Relaxed structures: CdSiPAs

In CdSiPAs, a fraction x of the P atoms was replaced by Sb. Every composition used one cell of 8 atoms with 2 of these sites, and the atoms and the lattice relaxed.

CdSiPAs (I212121), relaxed in HSE06 (VASP):
{"group": "I2_12_12_1", "cell": {"a": 5.758, "b": 5.838, "c": 10.709}, "sites": [["As", "4a", 0.2103, 0, 0.25], ["Cd", "4c", 0, 0.25, 0.6181], ["P", "4b", 0.25, 0.4508, 0], ["Si", "4c", 0, 0.25, 0.1204]]}

CdSiPAs (I212121), relaxed in PBEsol (VASP):
{"group": "I2_12_12_1", "cell": {"a": 5.72, "b": 5.804, "c": 10.745}, "sites": [["As", "4a", 0.2154, 0, 0.25], ["Cd", "4c", 0, 0.25, 0.6166], ["P", "4b", 0.25, 0.4543, 0], ["Si", "4c", 0, 0.25, 0.1207]]}

CdSiPAs (I212121), relaxed in vdW-DF-C09 (SIESTA):
{"group": "I2_12_12_1", "cell": {"a": 5.761, "b": 5.858, "c": 10.813}, "sites": [["As", "4a", 0.2173, 0, 0.25], ["Cd", "4c", 0, 0.25, 0.6159], ["P", "4b", 0.25, 0.4556, 0], ["Si", "4c", 0, 0.25, 0.1212]]}

Cd2Si2SbPAs2 (C2), relaxed in PBEsol (VASP):
{"group": "C2", "cell": {"a": 12.41, "b": 5.926, "c": 5.951, "beta": 116.95}, "sites": [["As", "4c", 0.2497, 0.4931, 0.7857], ["Cd", "4c", 0.1269, 0.2716, 0.3566], ["P", "2a", 0, 0.5372, 0], ["Sb", "2b", 0, 0.967, 0.5], ["Si", "4c", 0.1272, 0.7332, 0.8941]]}

Cd2Si2SbPAs2 (C2), relaxed in vdW-DF-C09 (SIESTA):
{"group": "C2", "cell": {"a": 12.483, "b": 5.978, "c": 6.003, "beta": 117.08}, "sites": [["As", "4c", 0.2494, 0.4919, 0.7844], ["Cd", "4c", 0.1272, 0.2716, 0.3549], ["P", "2a", 0, 0.5364, 0], ["Sb", "2b", 0, 0.9696, 0.5], ["Si", "4c", 0.1269, 0.7335, 0.8924]]}
